Relaxed structures: LaNiN

The amount of Pd in LaNiN was varied, by putting it in place of one Ni atom in cells of 24 and 12 atoms. In each cell the atoms and the lattice relaxed.

LaNiN (P42/mmc), relaxed in MS0 (VASP):
{"group": "P4_2/mmc", "cell": {"a": 3.704, "c": 7.165}, "sites": [["La", "2e", 0, 0, 0.25], ["N", "2c", 0, 0.5, 0], ["Ni", "2b", 0.5, 0.5, 0]]}

Pd substituting for Ni in LaNiN (P42/mmc), 12.5% Pd, relaxed in r2SCAN (our DFT code):
{"group": "Immm", "cell": {"a": 7.342, "b": 7.58, "c": 14.4}, "sites": [["La", "16o", 0.2486, 0.2524, 0.3749], ["N", "4g", 0, 0.2363, 0], ["N", "4h", 0, 0.25, 0.5], ["N", "8m", 0.25, 0, 0.2513], ["Ni", "2a", 0, 0, 0], ["Ni", "2b", 0, 0.5, 0.5], ["Ni", "2c", 0, 0, 0.5], ["Ni", "4i", 0, 0, 0.2512], ["Ni", "4j", 0, 0.5, 0.2494], ["Pd", "2d", 0, 0.5, 0]]}

Pd substituting for Ni in LaNiN (P42/mmc), 12.5% Pd, relaxed in PBEsol (our DFT code):
{"group": "Immm", "cell": {"a": 7.273, "b": 7.496, "c": 14.268}, "sites": [["La", "16o", 0.2486, 0.2521, 0.1253], ["N", "4g", 0, 0.25, 0], ["N", "4h", 0, 0.2369, 0.5], ["N", "8m", 0.2499, 0, 0.2488], ["Ni", "2a", 0, 0, 0], ["Ni", "2c", 0, 0, 0.5], ["Ni", "2d", 0, 0.5, 0], ["Ni", "4i", 0, 0, 0.249], ["Ni", "4j", 0, 0.5, 0.2508], ["Pd", "2b", 0, 0.5, 0.5]]}

Pd substituting for Ni in LaNiN (P42/mmc), 12.5% Pd, relaxed in r2SCAN+rVV10 (our DFT code):
{"group": "Immm", "cell": {"a": 7.321, "b": 7.554, "c": 14.341}, "sites": [["La", "16o", 0.2487, 0.2523, 0.3748], ["N", "4g", 0, 0.2363, 0], ["N", "4h", 0, 0.25, 0.5], ["N", "8m", 0.25, 0, 0.2513], ["Ni", "2a", 0, 0, 0], ["Ni", "2b", 0, 0.5, 0.5], ["Ni", "2c", 0, 0, 0.5], ["Ni", "4i", 0, 0, 0.2511], ["Ni", "4j", 0, 0.5, 0.2494], ["Pd", "2d", 0, 0.5, 0]]}

Pd substituting for Ni in LaNiN (P42/mmc), 12.5% Pd, relaxed in MS0 (VASP):
{"group": "Immm", "cell": {"a": 7.386, "b": 7.564, "c": 14.27}, "sites": [["La", "16o", 0.2485, 0.2528, 0.1253], ["N", "4g", 0, 0.2501, 0], ["N", "4h", 0, 0.2384, 0.5], ["N", "8m", 0.25, 0, 0.2488], ["Ni", "2a", 0, 0, 0], ["Ni", "2c", 0, 0, 0.5], ["Ni", "2d", 0, 0.5, 0], ["Ni", "4i", 0, 0, 0.2475], ["Ni", "4j", 0, 0.5, 0.2522], ["Pd", "2b", 0, 0.5, 0.5]]}

Pd substituting for Ni in LaNiN (P42/mmc), 12.5% Pd, relaxed in HSE06 (our DFT code):
{"group": "Immm", "cell": {"a": 7.398, "b": 7.584, "c": 14.233}, "sites": [["La", "16o", 0.2489, 0.2525, 0.3747], ["N", "4g", 0, 0.2374, 0], ["N", "4h", 0, 0.2501, 0.5], ["N", "8m", 0.25, 0.5, 0.249], ["Ni", "2a", 0, 0, 0], ["Ni", "2b", 0, 0.5, 0.5], ["Ni", "2c", 0, 0, 0.5], ["Ni", "4i", 0, 0, 0.2511], ["Ni", "4j", 0, 0.5, 0.2489], ["Pd", "2d", 0, 0.5, 0]]}

Pd substituting for Ni in LaNiN (P42/mmc), 25% Pd, relaxed in r2SCAN (our DFT code):
{"group": "Fmmm", "cell": {"a": 7.306, "b": 7.746, "c": 14.344}, "sites": [["La", "16j", 0.25, 0.25, 0.1254], ["N", "8d", 0.25, 0, 0.25], ["N", "8h", 0, 0.2363, 0], ["Ni", "4a", 0, 0, 0], ["Ni", "8i", 0, 0, 0.2503], ["Pd", "4b", 0, 0, 0.5]]}

Pd substituting for Ni in LaNiN (P42/mmc), 25% Pd, relaxed in PBEsol (our DFT code):
{"group": "Fmmm", "cell": {"a": 7.241, "b": 7.659, "c": 14.201}, "sites": [["La", "16j", 0.25, 0.25, 0.1257], ["N", "8d", 0.25, 0, 0.25], ["N", "8h", 0, 0.2369, 0], ["Ni", "4a", 0, 0, 0], ["Ni", "8i", 0, 0, 0.2503], ["Pd", "4b", 0, 0, 0.5]]}

Pd substituting for Ni in LaNiN (P42/mmc), 25% Pd, relaxed in r2SCAN+rVV10 (our DFT code):
{"group": "Fmmm", "cell": {"a": 7.283, "b": 7.723, "c": 14.278}, "sites": [["La", "16j", 0.25, 0.25, 0.1255], ["N", "8d", 0.25, 0, 0.25], ["N", "8h", 0, 0.2363, 0], ["Ni", "4a", 0, 0, 0], ["Ni", "8i", 0, 0, 0.2503], ["Pd", "4b", 0, 0, 0.5]]}

Pd substituting for Ni in LaNiN (P42/mmc), 25% Pd, relaxed in MS0 (VASP):
{"group": "Fmmm", "cell": {"a": 7.366, "b": 7.706, "c": 14.219}, "sites": [["La", "16j", 0.25, 0.25, 0.1255], ["N", "8d", 0.25, 0, 0.25], ["N", "8h", 0, 0.2384, 0], ["Ni", "4a", 0, 0, 0], ["Ni", "8i", 0, 0, 0.2505], ["Pd", "4b", 0, 0, 0.5]]}

Pd substituting for Ni in LaNiN (P42/mmc), 25% Pd, relaxed in HSE06 (our DFT code):
{"group": "Fmmm", "cell": {"a": 7.381, "b": 7.724, "c": 14.184}, "sites": [["La", "16j", 0.25, 0.25, 0.1256], ["N", "8d", 0.25, 0, 0.25], ["N", "8h", 0, 0.2375, 0], ["Ni", "4a", 0, 0, 0], ["Ni", "8i", 0, 0, 0.2504], ["Pd", "4b", 0, 0, 0.5]]}
